Relaxed surfaces of AgGaO2 (Pna21)

Miller indices refer to the conventional cell with roughly a = 5.6 Å, b = 7.2 Å, c = 5.5 Å. A slab's termination, or an adsorbate's site, needn't be the most stable one. Unless it was free, the lattice is the bulk crystal's, which may come from another functional.

A (100) slab with H added as an adsorbate (Ag8Ga8HO16), relaxed in r2SCAN with the first 20 atoms held:
33
Lattice="5.5037 0 0 0 7.1645 0 0 0 23.981" pbc="T T F"
O 5.061 5.989 5.863
Ag 2.894 6.378 6.342
O 4.634 2.968 6.428
Ag 5.326 0.837 6.468
O 1.853 4.293 6.685
Ga 2.894 2.861 6.811
Ga 0.019 4.563 6.827
O 2.218 1.28 7.326
O 5.072 4.726 8.652
Ga 2.701 0.808 9.074
O 4.516 0.55 9.168
Ag 2.75 4.42 9.211
Ag 5.405 2.621 9.504
O 1.782 6.476 9.572
Ga 5.458 6.222 9.651
O 2.259 2.316 10.055
O 5.01 5.899 11.426
Ga 2.707 2.64 11.83
O 4.534 2.894 11.909
Ag 2.653 6.203 11.977
Ag 5.438 0.819 12.447
O 1.753 4.108 12.372
Ga 5.443 4.403 12.391
O 2.311 1.184 12.922
O 4.968 4.821 14.168
Ag 2.629 4.632 14.602
Ga 5.429 6.529 14.645
Ga 2.589 0.903 14.733
Ag 5.181 2.653 14.862
O 4.306 0.617 15.325
O 1.613 6.615 15.271
O 2.028 2.5 15.564
H 2.122 2.453 16.522

A (100) slab with H added as an adsorbate (Ag8Ga8HO16, net moment 1 μB), relaxed in HSE06+D4 with the first 20 atoms held:
33
Lattice="5.5037 0 0 0 7.1645 0 0 0 23.981" pbc="T T F"
O 5.061 5.989 5.863
Ag 2.894 6.378 6.342
O 4.634 2.968 6.428
Ag 5.326 0.837 6.468
O 1.853 4.293 6.685
Ga 2.894 2.861 6.811
Ga 0.019 4.563 6.827
O 2.218 1.28 7.326
O 5.072 4.726 8.652
Ga 2.701 0.808 9.074
O 4.516 0.55 9.168
Ag 2.75 4.42 9.211
Ag 5.405 2.621 9.504
O 1.782 6.476 9.572
Ga 5.458 6.222 9.651
O 2.259 2.316 10.055
O 5.01 5.899 11.426
Ga 2.707 2.64 11.83
O 4.534 2.894 11.909
Ag 2.653 6.203 11.977
Ag 5.438 0.853 12.396
O 1.75 4.107 12.351
Ga 5.44 4.407 12.397
O 2.358 1.18 12.896
O 4.964 4.805 14.169
Ga 5.429 6.563 14.548
Ag 2.623 4.658 14.632
Ga 2.592 0.879 14.704
Ag 5.163 2.656 14.918
O 1.601 6.609 15.241
O 4.299 0.618 15.318
O 2.034 2.491 15.513
H 2.128 2.448 16.467
